Relaxed structures from a DFT study of these cases, among others:
- the reaction Y(acac)* + F* + Hacac(g) → Y(acac)2* + HF(g) at a top Y atom (originally bonded to 8 F) on YF3(010)
- the reaction Y(acac)2* + F* → Y vacancy + YF(acac)2(g) at a top Y atom (originally bonded to 8 F) on YF3(010)
- the reaction Y* + 3 F* → Y vacancy + YF3(g) at a top Y atom (originally bonded to 8 F) on YF3(010)
- the reaction Y* + 3 F* + 2 Hacac(g) → Y vacancy + YF(acac)2(g) + 2 HF(g) at a top Y atom (originally bonded to 8 F) on YF3(010)
- the etch reaction YF3(s) + 2 Hacac(g) → YF(acac)2(g) + 2 HF(g) of bulk YF3 (Pnma)
- the reaction Y(acac)* + F* + Sn(acac)2(g) → Y(acac)2* + SnF(acac)(g) at a top Y atom (originally bonded to 8 F) on YF3(010)
- the reaction Y* + 3 F* + 2 Sn(acac)2(g) → Y vacancy + YF(acac)2(g) + 2 SnF(acac)(g) at a top Y atom (originally bonded to 8 F) on YF3(010)
- a top Y atom (originally bonded to 8 F) carrying 1 acac (the surface has 1 F fewer) on YF3(010)

They can include metastable forms and reference structures, such as a clean host or a free molecule. Learned potentials proposed many of the starting structures, and made any amorphous part.

A slab (C10F106H14O4Y36), relaxed in r2SCAN+rVV10 with the first 36 atoms held:
170
Lattice="13.0249 0 0 4.3416 12.7437 0 0 0 30" pbc="T T F"
F 1.567 1.014 6
F 5.909 1.014 6
F 10.25 1.014 6
F 4.946 4.2 6
F 9.287 4.2 6
F 13.629 4.2 6
F 5.909 7.386 6
F 10.25 7.386 6
F 14.592 7.386 6
F 4.946 10.572 6
F 9.287 10.572 6
F 13.629 10.572 6
F 3.89 0.137 7.216
F 8.231 0.137 7.216
F 12.573 0.137 7.216
F 2.623 3.323 7.216
F 6.965 3.323 7.216
F 11.306 3.323 7.216
F 3.889 6.509 7.216
F 8.231 6.509 7.216
F 12.573 6.509 7.216
F 6.965 9.695 7.216
F 11.306 9.695 7.216
F 15.648 9.695 7.216
Y 4.694 2.387 7.258
Y 9.035 2.386 7.258
Y 13.377 2.387 7.258
Y 6.161 5.572 7.258
Y 10.502 5.572 7.258
Y 14.844 5.572 7.258
Y 4.694 8.758 7.258
Y 9.035 8.758 7.258
Y 13.377 8.758 7.258
Y 6.161 11.944 7.258
Y 10.502 11.944 7.258
Y 14.844 11.944 7.258
F 1.616 1.059 8.569
F 5.965 1.057 8.566
F 10.303 1.058 8.57
F 4.899 4.246 8.571
F 9.242 4.244 8.578
F 13.573 4.246 8.574
F 5.958 7.424 8.571
F 10.297 7.423 8.588
F 14.639 7.43 8.575
F 4.897 10.611 8.571
F 9.234 10.615 8.568
F 13.579 10.608 8.578
F 3.819 2.142 9.379
F 12.498 2.147 9.39
F 8.166 2.151 9.387
F 2.696 5.333 9.386
F 7.053 5.328 9.39
F 11.372 5.334 9.41
F 3.823 8.509 9.391
F 8.152 8.513 9.378
F 12.497 8.505 9.408
F 7.029 11.702 9.38
F 11.376 11.688 9.387
F 15.724 11.696 9.38
Y 2.457 0.837 10.677
Y 6.804 0.826 10.664
Y 11.151 0.825 10.671
F 1.79 3.043 10.68
F 6.14 3.044 10.68
F 10.474 3.046 10.702
Y 4.051 4.017 10.675
Y 8.414 4.029 10.698
Y 12.725 4.021 10.696
F 4.726 6.229 10.694
F 9.067 6.239 10.725
F 13.396 6.228 10.706
Y 6.804 7.202 10.674
Y 11.15 7.199 10.738
Y 15.476 7.209 10.694
F 6.146 9.419 10.69
F 10.465 9.407 10.71
F 14.83 9.423 10.685
Y 4.053 10.386 10.679
Y 8.385 10.396 10.663
Y 12.738 10.373 10.71
F 4.714 12.606 10.677
F 9.052 12.606 10.668
F 13.404 12.598 10.681
F 8.174 2.137 11.947
F 8.203 8.497 11.947
F 3.827 2.131 11.958
F 12.496 2.131 11.98
F 2.68 5.316 11.958
F 7.032 5.317 11.965
F 11.358 5.311 12.009
F 3.841 8.511 11.972
F 12.5 8.506 12.001
F 7.007 11.701 11.96
F 11.367 11.7 11.962
F 15.719 11.69 11.961
F 10.311 1.039 12.783
F 1.618 1.055 12.797
F 5.967 1.054 12.781
F 4.889 4.236 12.785
F 13.573 4.214 12.805
F 6.003 7.451 12.796
F 14.679 7.455 12.804
F 4.874 10.615 12.806
F 13.576 10.604 12.824
F 9.179 10.665 12.772
F 9.235 4.233 12.905
F 10.355 7.415 12.966
Y 8.999 2.323 14.05
F 8.207 0.15 14.122
F 3.884 0.152 14.14
Y 4.704 2.38 14.087
Y 13.381 2.377 14.11
F 2.667 3.304 14.114
F 6.94 3.282 14.094
Y 6.164 5.569 14.076
Y 14.862 5.564 14.083
F 8.235 6.435 14.144
F 3.955 6.461 14.084
F 12.658 6.476 14.081
Y 4.674 8.743 14.103
Y 8.997 8.801 14.058
F 6.943 9.692 14.121
F 11.258 9.774 14.077
Y 6.157 11.941 14.099
Y 10.488 11.939 14.087
Y 14.862 11.93 14.092
F 12.582 0.13 14.162
F 11.287 3.289 14.2
Y 13.372 8.744 14.228
F 15.663 9.712 14.189
Y 10.563 5.547 14.259
F 14.795 7.335 15.347
F 1.568 1.001 15.38
F 5.908 1.007 15.38
F 10.216 1.003 15.372
F 13.75 4.126 15.389
F 5.006 4.182 15.393
F 5.902 7.381 15.376
F 4.971 10.553 15.384
F 9.234 10.595 15.36
F 13.668 10.683 15.403
O 9.164 4.08 15.596
O 9.877 7.561 15.717
O 12.394 8.351 16.169
O 11.484 5.359 16.288
H 8.069 1.913 16.818
C 9.146 3.764 16.862
H 7.051 3.336 16.953
C 9.746 7.719 17
H 7.655 8.149 17.088
C 7.997 2.902 17.287
H 8.058 6.459 17.275
C 11.284 4.868 17.419
C 12.073 8.445 17.369
C 8.377 7.468 17.55
C 10.111 4.147 17.767
C 10.775 8.11 17.832
H 13.375 9.967 18.039
H 13.121 5.715 18.083
H 14.015 8.348 18.216
C 13.11 8.948 18.331
H 7.974 2.749 18.364
C 12.37 5.018 18.445
H 12.842 4.045 18.607
H 8.334 7.581 18.631
H 10.009 3.805 18.788
H 10.563 8.216 18.887
H 11.964 5.349 19.402
H 12.776 8.934 19.366

A slab (C10F106H14O4Y36), relaxed in r2SCAN+rVV10 with the first 36 atoms held:
170
Lattice="13.0249 0 0 4.3416 12.7437 0 0 0 30" pbc="T T F"
F 1.567 1.014 6
F 5.909 1.014 6
F 10.25 1.014 6
F 4.946 4.2 6
F 9.287 4.2 6
F 13.629 4.2 6
F 5.909 7.386 6
F 10.25 7.386 6
F 14.592 7.386 6
F 4.946 10.572 6
F 9.287 10.572 6
F 13.629 10.572 6
F 3.89 0.137 7.216
F 8.231 0.137 7.216
F 12.573 0.137 7.216
F 2.623 3.323 7.216
F 6.965 3.323 7.216
F 11.306 3.323 7.216
F 3.889 6.509 7.216
F 8.231 6.509 7.216
F 12.573 6.509 7.216
F 6.965 9.695 7.216
F 11.306 9.695 7.216
F 15.648 9.695 7.216
Y 4.694 2.387 7.258
Y 9.035 2.386 7.258
Y 13.377 2.387 7.258
Y 6.161 5.572 7.258
Y 10.502 5.572 7.258
Y 14.844 5.572 7.258
Y 4.694 8.758 7.258
Y 9.035 8.758 7.258
Y 13.377 8.758 7.258
Y 6.161 11.944 7.258
Y 10.502 11.944 7.258
Y 14.844 11.944 7.258
F 1.617 1.058 8.569
F 5.964 1.06 8.565
F 10.304 1.06 8.569
F 4.9 4.243 8.572
F 9.24 4.246 8.578
F 13.573 4.249 8.573
F 5.959 7.424 8.574
F 10.296 7.423 8.586
F 14.642 7.429 8.572
F 4.896 10.613 8.571
F 9.237 10.611 8.576
F 13.579 10.607 8.572
F 3.823 2.14 9.381
F 8.165 2.154 9.385
F 12.498 2.151 9.39
F 2.701 5.33 9.379
F 7.045 5.328 9.403
F 11.369 5.336 9.414
F 3.823 8.51 9.384
F 8.154 8.511 9.389
F 12.496 8.502 9.406
F 7.033 11.696 9.386
F 11.381 11.694 9.374
F 15.719 11.696 9.379
Y 2.461 0.83 10.675
Y 6.806 0.83 10.656
Y 11.153 0.829 10.671
F 1.789 3.042 10.679
F 6.146 3.052 10.688
F 10.474 3.05 10.703
Y 4.053 4.016 10.676
Y 8.413 4.031 10.702
Y 12.727 4.028 10.694
F 4.727 6.227 10.7
F 9.065 6.232 10.711
F 13.398 6.234 10.704
Y 2.465 7.203 10.677
Y 6.807 7.207 10.69
Y 11.123 7.199 10.744
F 6.14 9.418 10.698
F 10.475 9.411 10.698
F 14.827 9.415 10.684
Y 4.052 10.389 10.678
Y 8.391 10.378 10.697
Y 12.734 10.381 10.679
F 4.712 12.61 10.673
F 9.061 12.598 10.677
F 13.404 12.601 10.67
F 8.185 2.132 11.942
F 2.667 5.309 11.945
F 11.371 11.696 11.942
F 3.829 2.135 11.954
F 12.493 2.142 11.98
F 7.063 5.332 11.998
F 11.364 5.316 12.018
F 3.856 8.502 11.963
F 8.184 8.482 11.974
F 12.493 8.514 11.994
F 7.018 11.705 11.964
F 15.711 11.696 11.957
F 10.317 1.029 12.786
F 1.611 1.06 12.79
F 5.979 1.065 12.765
F 13.565 4.226 12.81
F 4.893 4.251 12.788
F 6.015 7.428 12.831
F 14.67 7.454 12.778
F 4.844 10.644 12.792
F 9.206 10.61 12.804
F 13.593 10.607 12.793
F 9.239 4.235 12.911
F 10.313 7.415 12.946
Y 9.001 2.312 14.043
F 6.89 9.74 14.043
F 8.237 0.113 14.121
F 3.874 0.172 14.122
Y 4.702 2.378 14.076
Y 13.38 2.381 14.109
F 2.659 3.312 14.105
F 6.934 3.274 14.081
Y 6.178 5.557 14.108
Y 14.862 5.566 14.073
F 3.887 6.465 14.057
F 12.658 6.497 14.093
Y 13.372 8.748 14.102
Y 4.691 8.751 14.098
F 15.654 9.682 14.133
F 11.381 9.827 14.143
Y 6.149 11.946 14.093
Y 10.499 11.943 14.062
Y 14.868 11.917 14.098
F 12.569 0.142 14.159
F 11.287 3.28 14.208
Y 8.946 8.775 14.205
Y 10.572 5.552 14.268
F 8.305 6.429 14.31
F 14.663 7.379 15.349
F 1.559 1.01 15.379
F 5.919 1.015 15.356
F 10.214 0.982 15.374
F 13.752 4.146 15.391
F 4.995 4.173 15.392
F 5.755 7.299 15.389
F 4.931 10.571 15.372
F 13.692 10.562 15.4
F 9.309 10.674 15.365
O 10.509 7.697 15.538
O 9.123 4.042 15.589
O 7.967 8.496 16.231
O 11.431 5.256 16.334
H 7.906 1.883 16.716
H 12.77 7.283 16.732
C 9.079 3.68 16.838
C 10.747 7.989 16.784
H 12.565 9.056 16.79
H 6.969 3.345 16.931
C 7.895 2.851 17.233
C 12.188 8.094 17.166
C 11.243 4.682 17.433
C 8.399 8.43 17.402
C 9.769 8.258 17.719
C 10.064 3.975 17.757
H 13.302 4.679 17.935
H 12.335 8.117 18.245
H 7.877 2.647 18.301
C 12.345 4.773 18.448
H 6.606 7.843 18.361
H 6.912 9.566 18.401
C 7.39 8.589 18.502
H 10.078 8.397 18.746
H 9.962 3.576 18.756
H 12.316 5.759 18.917
H 12.253 4.018 19.227
H 7.822 8.492 19.495

A slab (C10F106H14O4Y36), relaxed in r2SCAN+rVV10 with the first 36 atoms held:
170
Lattice="13.0249 0 0 4.3416 12.7437 0 0 0 30" pbc="T T F"
F 1.567 1.014 6
F 5.909 1.014 6
F 10.25 1.014 6
F 4.946 4.2 6
F 9.287 4.2 6
F 13.629 4.2 6
F 5.909 7.386 6
F 10.25 7.386 6
F 14.592 7.386 6
F 4.946 10.572 6
F 9.287 10.572 6
F 13.629 10.572 6
F 3.89 0.137 7.216
F 8.231 0.137 7.216
F 12.573 0.137 7.216
F 2.623 3.323 7.216
F 6.965 3.323 7.216
F 11.306 3.323 7.216
F 3.889 6.509 7.216
F 8.231 6.509 7.216
F 12.573 6.509 7.216
F 6.965 9.695 7.216
F 11.306 9.695 7.216
F 15.648 9.695 7.216
Y 4.694 2.387 7.258
Y 9.035 2.386 7.258
Y 13.377 2.387 7.258
Y 6.161 5.572 7.258
Y 10.502 5.572 7.258
Y 14.844 5.572 7.258
Y 4.694 8.758 7.258
Y 9.035 8.758 7.258
Y 13.377 8.758 7.258
Y 6.161 11.944 7.258
Y 10.502 11.944 7.258
Y 14.844 11.944 7.258
F 1.618 1.058 8.569
F 5.964 1.06 8.565
F 10.304 1.059 8.569
F 4.9 4.244 8.572
F 9.24 4.246 8.578
F 13.573 4.249 8.573
F 5.959 7.424 8.574
F 10.296 7.423 8.586
F 14.641 7.429 8.572
F 4.896 10.613 8.571
F 9.237 10.611 8.576
F 13.579 10.608 8.572
F 3.823 2.14 9.381
F 8.166 2.154 9.385
F 12.498 2.15 9.39
F 2.701 5.33 9.379
F 7.045 5.329 9.403
F 11.369 5.336 9.414
F 3.823 8.511 9.384
F 8.155 8.511 9.39
F 12.496 8.502 9.406
F 7.034 11.696 9.386
F 11.381 11.694 9.374
F 15.719 11.696 9.379
Y 2.462 0.83 10.675
Y 6.806 0.83 10.656
Y 11.152 0.828 10.671
F 1.789 3.041 10.679
F 10.474 3.05 10.703
F 6.147 3.053 10.688
Y 4.053 4.016 10.676
Y 8.413 4.031 10.702
Y 12.727 4.027 10.693
F 4.727 6.227 10.7
F 9.065 6.232 10.711
F 13.398 6.233 10.704
Y 2.464 7.203 10.678
Y 6.808 7.207 10.69
Y 11.124 7.199 10.743
F 6.141 9.418 10.698
F 10.475 9.412 10.699
F 14.827 9.415 10.684
Y 4.052 10.389 10.678
Y 8.391 10.379 10.696
Y 12.734 10.381 10.679
F 4.712 12.61 10.673
F 9.061 12.598 10.677
F 13.404 12.601 10.67
F 8.185 2.132 11.944
F 2.666 5.309 11.945
F 11.371 11.697 11.942
F 3.83 2.135 11.954
F 12.493 2.14 11.979
F 7.064 5.332 11.998
F 11.364 5.316 12.017
F 3.856 8.502 11.962
F 8.185 8.484 11.975
F 12.494 8.513 11.993
F 7.018 11.704 11.964
F 15.711 11.696 11.958
F 10.316 1.029 12.788
F 1.612 1.058 12.79
F 5.978 1.065 12.766
F 13.564 4.224 12.811
F 4.894 4.251 12.787
F 6.015 7.428 12.832
F 14.671 7.455 12.778
F 4.845 10.644 12.792
F 9.204 10.613 12.804
F 13.592 10.606 12.793
F 9.24 4.234 12.911
F 10.315 7.415 12.944
Y 9.002 2.314 14.045
F 6.891 9.739 14.047
F 8.236 0.114 14.121
F 3.876 0.172 14.124
Y 4.703 2.38 14.076
Y 13.379 2.378 14.106
F 2.661 3.311 14.103
F 6.935 3.276 14.083
Y 6.178 5.558 14.107
Y 14.861 5.564 14.075
F 3.885 6.465 14.055
F 12.661 6.493 14.09
Y 13.37 8.747 14.102
Y 4.69 8.751 14.098
F 15.653 9.683 14.133
F 11.378 9.829 14.137
Y 6.15 11.943 14.093
Y 10.497 11.945 14.063
Y 14.866 11.917 14.099
F 12.568 0.141 14.16
F 11.285 3.278 14.207
Y 8.951 8.777 14.204
Y 10.574 5.552 14.266
F 8.307 6.431 14.307
F 14.661 7.38 15.35
F 1.559 1.008 15.379
F 5.921 1.017 15.358
F 10.211 0.982 15.377
F 13.755 4.137 15.391
F 4.995 4.176 15.392
F 5.75 7.296 15.393
F 4.929 10.571 15.372
F 13.688 10.56 15.399
F 9.31 10.673 15.368
O 10.522 7.699 15.529
O 9.124 4.051 15.587
O 7.971 8.477 16.224
O 11.442 5.252 16.329
H 7.861 1.938 16.733
H 12.783 7.302 16.728
C 9.065 3.714 16.842
C 10.748 7.971 16.783
H 12.547 9.069 16.807
H 6.948 3.415 16.938
C 7.867 2.909 17.243
C 12.185 8.098 17.172
C 11.246 4.684 17.431
C 8.39 8.354 17.396
C 9.761 8.194 17.719
C 10.047 4.012 17.763
H 13.21 4.155 17.975
H 6.478 7.903 18.193
H 7.845 2.715 18.313
H 12.327 8.11 18.251
C 12.375 4.703 18.418
C 7.372 8.45 18.495
H 12.72 5.726 18.569
H 7.081 9.498 18.608
H 9.932 3.633 18.768
H 10.057 8.303 18.753
H 12.108 4.255 19.373
H 7.746 8.082 19.448

A slab (C10F106H14O4Y36), relaxed in r2SCAN+rVV10 with the first 36 atoms held:
170
Lattice="13.0249 0 0 4.3416 12.7437 0 0 0 30" pbc="T T F"
F 1.567 1.014 6
F 5.909 1.014 6
F 10.25 1.014 6
F 4.946 4.2 6
F 9.287 4.2 6
F 13.629 4.2 6
F 5.909 7.386 6
F 10.25 7.386 6
F 14.592 7.386 6
F 4.946 10.572 6
F 9.287 10.572 6
F 13.629 10.572 6
F 3.89 0.137 7.216
F 8.231 0.137 7.216
F 12.573 0.137 7.216
F 2.623 3.323 7.216
F 6.965 3.323 7.216
F 11.306 3.323 7.216
F 3.889 6.509 7.216
F 8.231 6.509 7.216
F 12.573 6.509 7.216
F 6.965 9.695 7.216
F 11.306 9.695 7.216
F 15.648 9.695 7.216
Y 4.694 2.387 7.258
Y 9.035 2.386 7.258
Y 13.377 2.387 7.258
Y 6.161 5.572 7.258
Y 10.502 5.572 7.258
Y 14.844 5.572 7.258
Y 4.694 8.758 7.258
Y 9.035 8.758 7.258
Y 13.377 8.758 7.258
Y 6.161 11.944 7.258
Y 10.502 11.944 7.258
Y 14.844 11.944 7.258
F 1.613 1.06 8.571
F 5.968 1.064 8.569
F 10.301 1.058 8.572
F 4.9 4.246 8.569
F 9.243 4.242 8.586
F 13.573 4.245 8.575
F 5.962 7.422 8.571
F 10.296 7.422 8.583
F 14.64 7.427 8.571
F 4.896 10.613 8.569
F 9.231 10.616 8.565
F 13.575 10.609 8.57
F 3.815 2.147 9.379
F 12.494 2.146 9.402
F 8.172 2.154 9.403
F 2.697 5.329 9.38
F 7.05 5.321 9.411
F 11.374 5.333 9.406
F 3.822 8.508 9.38
F 8.158 8.511 9.379
F 12.496 8.501 9.395
F 7.028 11.707 9.378
F 11.371 11.694 9.381
F 15.719 11.697 9.381
Y 2.453 0.845 10.682
Y 6.82 0.842 10.675
Y 11.132 0.828 10.693
F 1.782 3.051 10.686
F 6.144 3.055 10.696
F 10.476 3.056 10.711
Y 4.057 4.022 10.671
Y 8.419 4.012 10.746
Y 12.719 4.022 10.698
F 4.724 6.231 10.685
F 9.066 6.237 10.725
F 13.394 6.227 10.704
Y 2.461 7.201 10.675
Y 6.809 7.197 10.676
Y 11.138 7.191 10.72
F 6.144 9.411 10.676
F 10.472 9.408 10.693
F 14.82 9.404 10.673
Y 4.052 10.384 10.672
Y 8.383 10.4 10.654
Y 12.73 10.378 10.676
F 4.709 12.608 10.689
F 9.058 12.61 10.674
F 13.399 12.592 10.667
F 3.837 2.151 11.948
F 7.004 11.699 11.949
F 15.706 11.665 11.948
F 8.172 2.133 11.995
F 12.471 2.148 11.998
F 2.671 5.314 11.953
F 7.061 5.338 12.005
F 11.341 5.314 12.013
F 3.838 8.493 11.96
F 8.192 8.511 11.951
F 12.502 8.5 11.981
F 11.378 11.7 11.953
F 9.224 10.652 12.749
F 10.294 1.023 12.794
F 1.61 1.097 12.787
F 5.972 1.062 12.783
F 13.538 4.232 12.826
F 4.88 4.287 12.78
F 5.999 7.421 12.806
F 14.666 7.423 12.792
F 4.888 10.588 12.782
F 13.582 10.57 12.786
F 10.349 7.44 12.913
F 9.186 4.243 12.967
F 8.272 0.041 14.112
F 12.631 0.063 14.052
F 3.831 0.175 14.058
Y 4.681 2.402 14.073
Y 13.308 2.365 14.12
F 2.648 3.322 14.096
F 6.881 3.284 14.095
Y 6.192 5.55 14.109
Y 14.878 5.543 14.082
F 3.915 6.502 14.128
F 12.588 6.539 14.137
Y 4.707 8.738 14.095
Y 13.392 8.727 14.103
Y 9.023 8.829 14.051
F 6.951 9.685 14.114
F 15.662 9.651 14.143
F 11.301 9.762 14.14
Y 14.871 11.896 14.078
Y 6.139 11.956 14.075
Y 10.503 11.977 14.061
Y 9.002 2.304 14.244
F 8.294 6.625 14.235
F 11.206 3.314 14.25
Y 10.515 5.572 14.254
F 10.497 0.924 15.307
F 9.187 10.667 15.292
F 1.514 1.016 15.374
F 5.756 0.965 15.372
F 13.746 4.141 15.376
F 4.933 4.224 15.367
F 14.629 7.339 15.369
F 5.916 7.361 15.387
F 13.656 10.511 15.385
F 4.961 10.55 15.364
O 8.914 4.303 15.613
O 10.33 7.668 15.642
O 8.197 1.674 16.235
O 11.4 5.148 16.28
H 8.094 6.646 16.559
H 11.336 10.128 16.625
C 11.025 8.013 16.688
C 8.364 4.523 16.771
C 12.043 5.784 17.145
C 7.715 2.181 17.274
C 8.394 5.922 17.314
C 11.919 7.181 17.34
C 10.838 9.389 17.257
H 9.783 9.654 17.287
C 7.748 3.561 17.554
H 9.414 6.171 17.613
H 6.193 0.817 17.796
H 12.905 3.964 17.854
H 13.955 5.392 17.994
C 12.93 5.023 18.086
H 7.742 6.016 18.179
H 12.468 7.609 18.167
C 7.088 1.239 18.259
H 11.266 9.453 18.254
H 7.777 0.413 18.446
H 7.303 3.895 18.479
H 12.62 5.193 19.12
H 6.819 1.721 19.197
